Relaxed structures from a DFT study of the etch step HF(g) → F (on 1 Zn) + H (on 1 O) (HF splitting its H-F bond, starting over Zn and O) on bare amorphous InGaZnO4

They can include metastable forms and reference structures, such as a clean host or a free molecule. Learned potentials proposed many of the starting structures, and made any amorphous part.

A slab (FGa12H7In12O51Zn12), relaxed in r2SCAN+rVV10 with the first 49 atoms held:
95
Lattice="10.829 0 0 0.3179 10.7511 0 0 0 25" pbc="T T F"
H 6.159 1.301 6.038
H 9.985 6.903 6
O 6.706 1.677 6.732
H 1.831 8.44 6.737
O 10.09 6.826 6.95
O 8.868 9.608 7.05
H 6.772 5.285 7.134
O 2.513 8.651 7.381
H 3.297 10.146 7.561
Zn 3.717 7.121 7.902
Zn 6.086 3.032 8.03
O 6.423 4.947 7.963
O 2.601 5.678 8.016
In 7.698 0.346 8.124
Zn 0.766 6.134 8.088
Ga 9.493 8.29 8.071
O 3.888 10.652 8.162
O 5.386 7.717 8.442
O 4.489 2.702 9.114
O 0.259 7.92 9.051
O 1.716 3.176 9.243
Zn 1.709 9.127 9.236
Ga 4.83 9.322 9.173
O 7.258 2.042 9.269
In 2.622 1.39 9.402
H 9.552 5.044 9.396
O 10.501 5.272 9.447
O 6.345 10.305 9.376
O 8.415 7.617 9.45
In 3.377 4.463 9.578
In 6.727 6.307 9.645
O 9.246 10.389 9.787
O 0.994 0.127 9.881
O 3.435 8.629 10.243
In 5.629 1.426 10.6
O 8.09 4.944 10.619
O 4.987 5.459 10.582
Ga 10.218 0.599 10.681
O 9.913 2.411 10.734
Zn 8.079 2.971 10.749
In 10.23 7.105 10.838
In 7.68 9.351 10.783
In 0.573 3.853 10.89
O 3.678 0.929 11.12
O 2.184 5.177 11.183
Zn 4.381 7.154 11.381
O 6.287 7.765 11.385
O 6.467 2.804 11.964
Zn 2.419 8.977 11.968
O 6.567 0.067 12.005
O 0.618 8.405 11.996
O 10.428 5.526 12.19
O 8.838 8.295 12.173
Zn 5.699 4.555 12.286
O 1.51 2.447 12.354
Ga 8.693 5.006 12.422
O 9.999 0.286 12.54
Ga 2.924 1.268 12.807
O 3.237 7.315 12.925
Ga 7.126 7.52 13.121
Ga 10.215 9.243 13.072
In 2.381 5.382 13.23
O 7.151 5.669 13.161
O 9.008 3.416 13.292
O 2.913 10.235 13.302
In 10.671 2.088 13.594
O 4.273 4.568 13.596
In 6.394 1.176 13.673
O 4.356 1.689 13.896
O 5.812 8.399 14.25
Zn 3.922 8.52 14.314
O 8.383 7.824 14.545
O 1.214 4.663 14.782
O 1.412 1.527 14.907
O 6.545 2.887 14.932
Ga 4.7 3.293 14.856
O 10.713 9.577 14.868
Ga 8.282 3.381 15.034
Zn 1.846 10.427 14.963
O 7.499 10.622 15.211
Zn 9.044 0.127 15.416
O 9.418 1.951 15.364
Ga 7.068 8.873 15.538
O 2.547 8.732 15.693
O 8.878 4.938 15.82
Zn 0.845 8.031 15.83
Ga 10.776 4.999 16.145
Ga 8.622 6.791 16.084
In 1.97 2.993 16.261
O 3.902 3.362 16.433
O 10.48 6.814 16.458
H 2.889 9.705 16.824
O 7.448 7.841 16.987
O 0.493 3.804 17.339
F 2.902 10.588 17.252

A slab (FGa12H7In12O51Zn12), relaxed in r2SCAN+rVV10 with the first 49 atoms held:
95
Lattice="10.829 0 0 0.3179 10.7511 0 0 0 25" pbc="T T F"
H 6.159 1.301 6.038
H 9.985 6.903 6
O 6.706 1.677 6.732
H 1.831 8.44 6.737
O 10.09 6.826 6.95
O 8.868 9.608 7.05
H 6.772 5.285 7.134
O 2.513 8.651 7.381
H 3.297 10.146 7.561
Zn 3.717 7.121 7.902
Zn 6.086 3.032 8.03
O 6.423 4.947 7.963
O 2.601 5.678 8.016
In 7.698 0.346 8.124
Zn 0.766 6.134 8.088
Ga 9.493 8.29 8.071
O 3.888 10.652 8.162
O 5.386 7.717 8.442
O 4.489 2.702 9.114
O 0.259 7.92 9.051
O 1.716 3.176 9.243
Zn 1.709 9.127 9.236
Ga 4.83 9.322 9.173
O 7.258 2.042 9.269
In 2.622 1.39 9.402
H 9.552 5.044 9.396
O 10.501 5.272 9.447
O 6.345 10.305 9.376
O 8.415 7.617 9.45
In 3.377 4.463 9.578
In 6.727 6.307 9.645
O 9.246 10.389 9.787
O 0.994 0.127 9.881
O 3.435 8.629 10.243
In 5.629 1.426 10.6
O 8.09 4.944 10.619
O 4.987 5.459 10.582
Ga 10.218 0.599 10.681
O 9.913 2.411 10.734
Zn 8.079 2.971 10.749
In 10.23 7.105 10.838
In 7.68 9.351 10.783
In 0.573 3.853 10.89
O 3.678 0.929 11.12
O 2.184 5.177 11.183
Zn 4.381 7.154 11.381
O 6.287 7.765 11.385
O 6.467 2.804 11.964
Zn 2.419 8.977 11.968
O 6.565 0.069 12.002
O 0.61 8.419 11.976
O 10.429 5.527 12.191
O 8.827 8.296 12.2
Zn 5.689 4.554 12.29
O 1.509 2.472 12.41
Ga 8.694 5.001 12.424
O 9.993 0.297 12.535
Ga 2.922 1.269 12.795
O 3.227 7.314 12.913
Ga 7.114 7.511 13.126
Ga 10.22 9.256 13.067
In 2.364 5.391 13.228
O 7.144 5.661 13.153
O 9.011 3.406 13.286
O 2.862 10.264 13.288
In 10.667 2.063 13.627
O 4.258 4.574 13.602
In 6.391 1.199 13.658
O 4.347 1.691 13.893
O 5.769 8.399 14.23
Zn 3.88 8.488 14.344
O 8.312 7.809 14.593
O 1.205 4.715 14.807
O 6.533 2.905 14.924
Ga 4.69 3.293 14.854
O 10.668 9.587 14.863
O 1.373 1.51 15.014
Ga 8.272 3.395 15.025
Zn 1.885 10.423 15.013
O 7.464 10.651 15.207
Zn 9.017 0.129 15.41
O 9.388 1.955 15.374
Ga 7.014 8.908 15.503
O 2.508 8.746 15.663
O 8.861 4.968 15.769
Zn 0.828 8.045 15.821
In 1.944 3.091 16.238
Ga 10.734 5.05 16.162
Ga 8.579 6.8 16.154
O 3.894 3.326 16.436
O 10.441 6.861 16.471
O 7.375 7.933 16.996
O 0.471 3.859 17.35
H 7.655 6.976 18.212
F 8.196 6.193 18.403
